Relaxed surfaces of GePdLi4Te (R3m)

Miller indices refer to the conventional cell with roughly a = 4.3 Å, c = 21.8 Å. A slab's termination, or an adsorbate's site, needn't be the most stable one. Unless it was free, the lattice is the bulk crystal's, which may come from another functional.

A (0001) slab (2 Ge, 8 Li, 2 Pd and 2 Te atoms, net moment 0.4 μB), relaxed in r2SCAN with the first 6 atoms held:
14
Lattice="4.3087 0 0 -2.1544 3.7315 0 0 0 28.7972" pbc="T T F"
Ge 0 2.488 12.225
Pd 0 0 12.325
Li 2.154 1.244 13.699
Li 0 2.488 15.098
Te 0 0 16.103
Li 2.154 1.244 17.303
Li 0 0 7.305
Te 2.154 1.244 8.139
Li 0 2.488 9.268
Li 2.154 1.244 10.929
Li 0 0 18.918
Ge 2.154 1.244 20.258
Pd 0 2.488 20.261
Li 0 0 21.588
